Crystal record: Ag2CoBr4 (I-42m)

Ag2CoBr4 was modelled from Cu2CoBr4 (I-42m; itself a constructed crystal) by replacing Cu by Ag.

HSE06: hybrid DFT (our DFT code), gave the structure
r2SCAN: meta-GGA DFT (our DFT code), relaxed for itself
PBEsol+U: plane-wave DFT (VASP; U = 3.32 eV on Co d, U = 4 eV on Cu d), at the HSE06 geometry
SevenNet-0: machine-learned potential, relaxed for itself

Computing times, on virtual CPUs of a shared AMD EPYC server
Method | k-points | One run
HSE06 (our DFT code) | 4×4×4 | 96 s on 4 CPUs
r2SCAN (our DFT code) | 7×7×7 | 2.8 min on 1 CPU
PBEsol+U (VASP) | 7×7×7 | not given
r2SCAN (our DFT code, second run) | 7×7×7 | 91 s on 1 CPU
SevenNet-0 | n/a | under 1 s on 1 CPU
PBEsol+DMFT (w2dynamics) | 6×6×6 | not given
One run is the wall time to compute the 7-atom cell from scratch, at fixed geometry with those k-points, plus any analysis of its bands, orbitals and charges, which differs between methods. Semilocal runs correct the energies, forces and stresses of HSE06 (our DFT code) for a coarse k-mesh, and a single run's time leaves them out. DMFT's k-points and times are for primitive cells, which can have fewer atoms, and one run covers its bands and all the iterations of its loop.

The formation energy's elemental references include the Br2 molecule. Bulk Ag2CoBr4 was computed with parallel spins. At its relaxed geometry under PBEsol, the lower of two antiparallel starts ends within 15 meV per magnetic atom, so the true order is left open.

Property | HSE06 | r2SCAN | PBEsol+U | SevenNet-0
Band gap (eV) | 3.45 | 1.73 | 1.93 | n/a
Formation energy (eV/atom) | −0.782 | −0.627 | n/a | −0.442
Spin moment per atom (μB) | 0.43 | 0.43 | 0.43 | n/a
Volume per atom (Å³) | 32.56 | 30.65 | n/a | 32.81
Harmonic-mean hole mass (m_e) | n/a | 1.61 | 0.88 | n/a

PBEsol in our DFT code disagrees on the band gap, giving 0.60 eV. Dynamical mean-field theory (PBEsol+DMFT in w2dynamics; U = 8.1 eV and J = 0.88 eV on Co d; a static U of 3 eV on Br p) describes the paramagnet at 600 K. Such results depend on U and J, and a gap is typically 0.6 eV off. The paramagnet is an insulator, whose states are 30% Co d just below the gap and 1% just above. It has a gap of about 2.5 eV and unscreened d moments of up to 2.9 μB.

At 0 K, HSE06 finds no imaginary vibration at the zone centre, though SevenNet-0 finds almost no stiffness against one strain.

Tetragonal, I-42m (No. 121), with a = 6.358 Å, c = 11.277 Å
Co 2a (0, 0, 0)
Ag 4d (0, 1/2, 1/4)
Br 8i (0.271, 0.271, 0.3854)

Co has 4 Br at 2.43 Å; Ag has 4 Br at 2.72 Å.